Crystal record: Cu2NiI4 (I-42m)

Cu2NiI4 was built from Cu2CoI4 (I-42m; itself a constructed crystal) by replacing Co by Ni.

Structure relaxed by PBEsol in our DFT code. Relaxed separately: the machine-learned potential MACE-MPA-0 and r2SCAN (our DFT code).

Computing times, on virtual CPUs of a shared AMD EPYC server
Method | k-points | One run
PBEsol (our DFT code) | 6×6×3 | 95 s on 2 CPUs
r2SCAN (our DFT code) | 6×6×3 | 89 s on 2 CPUs
TASK (VASP) | 6×6×3 | not given
HSE06 (VASP) | 3×3×2 | not given
MACE-MPA-0 | n/a | under 1 s on 1 CPU
PBEsol+DMFT (w2dynamics) | 6×6×6 | not given
One run is the wall time to compute the 14-atom cell from scratch, at fixed geometry with those k-points, plus any analysis of its bands, orbitals and charges, which differs between methods. DMFT's k-points and times are for primitive cells, which can have fewer atoms, and one run covers its bands and all the iterations of its loop.

PBEsol often misses the gap of magnetic compounds like this one. The formation energy's elemental references include the I2 molecule. The density of states is a broadened average over interpolated bands, and can be 20% or more from the value at the Fermi level itself. Bulk Cu2NiI4 was computed with one antiparallel order, which can lower its symmetry. At its relaxed geometry under PBEsol, the parallel order ends within 15 meV per magnetic atom, so the true order is left open. A review of the runs doubts the band gap and density of states from r2SCAN (our DFT code), as the run may have ended in a false, metastable or unconverged electronic or spin state.

The crystal is tetragonal (I-42m). Its 14-atom cell in POSCAR format:
Cu2NiI4
1.0
0 5.8349 0
-5.8349 0 0
0 0 11.5464
Ni Cu I
2 4 8
Direct
0 0 0
0.5 0.5 0.5
0 0.5 0.25
0.5 0 0.25
0.5 0 0.75
0 0.5 0.75
0.2468 0.2468 0.62
0.2468 0.7532 0.38
0.7532 0.7532 0.62
0.2532 0.7468 0.88
0.7468 0.7468 0.12
0.7468 0.2532 0.88
0.2532 0.2532 0.12
0.7532 0.2468 0.38

Property | PBEsol | MACE-MPA-0 | r2SCAN
Formation energy (eV/atom) | −0.270 | −0.276 | −0.327
Volume per atom (Å³) | 28.08 | 31.50 | 29.88
Bulk modulus (GPa) | n/a | 18 | n/a
Density of states within 0.4 eV of E_F (states/eV per atom) | 0.74 | n/a | 0.54

It has no band gap in PBEsol, and the states at the Fermi level are mainly Ni d and I p. The hybrid HSE06 in our DFT code has no result, as its electronic state failed the program's own checks. The hybrid HISS in our DFT code has no result, as its electronic state failed the program's own checks. Dynamical mean-field theory (PBEsol+DMFT in w2dynamics; U = 8.9 eV and J = 0.93 eV on Ni d; a static U of 3 eV on I p) describes the paramagnet at 600 K. Such results depend on U and J, and some true Mott insulators stay metals. The paramagnet is a metal whose quasiparticles are damped, so its mass enhancement is rough. It has a mass enhancement of 1.5 and unscreened d moments of up to 0.8 μB.

At 0 K, PBEsol finds no imaginary vibration at the zone centre, though r2SCAN finds it unstable, with imaginary vibration at the zone centre (down to 538i cm⁻¹).